Relaxed crystal structures

ZrNbCCl (R3m), relaxed in r2SCAN:
{"group": "R3m", "cell": {"a": 3.393, "c": 19.303}, "sites": [["Zr", "3a", 0, 0, 0], ["Nb", "3a", 0, 0, 0.4433], ["C", "3a", 0, 0, 0.7267], ["Cl", "3a", 0, 0, 0.2287]]}

ZrNbCF (R3m), relaxed in r2SCAN:
{"group": "R3m", "cell": {"a": 3.196, "c": 22.68}, "sites": [["Zr", "3a", 0, 0, 0], ["Nb", "3a", 0, 0, 0.4411], ["C", "3a", 0, 0, 0.7241], ["F", "3a", 0, 0, 0.2752]]}
